Relaxed structures: Cu6Sn5 with Au on 4 of 12 Cu sites

The cell and atoms relaxed within their starting symmetry. The learned potential PET-MAD chose the sites of any additives.

The crystal (Au4Cu8Sn10), relaxed in r2SCAN:
22
Lattice="6.7833 0.0165 0.009 2.6787 6.2319 0.0079 1.3058 0.8605 9.9913" pbc="T T T"
Au 6.731 0.027 0.011
Sn 5.169 4.836 0.274
Cu 1.952 1.32 1.068
Sn 8.233 4.038 1.42
Au 3.969 2.778 2.015
Cu 3.735 5.464 2.465
Sn 6.427 1.513 2.598
Cu 5.982 4.192 2.954
Sn 3.063 0.627 3.534
Au 8.136 5.387 3.946
Sn 3.785 3.961 4.73
Cu 7.418 0.475 5.06
Sn 7.012 3.22 5.344
Au 2.689 1.737 6.063
Sn 7.681 6.412 6.535
Cu 4.839 2.976 7.069
Cu 7.057 1.659 7.498
Sn 4.449 5.611 7.503
Cu 6.803 4.28 7.973
Sn 2.467 3.089 8.558
Cu 8.765 5.712 8.889
Sn 5.533 2.239 9.591
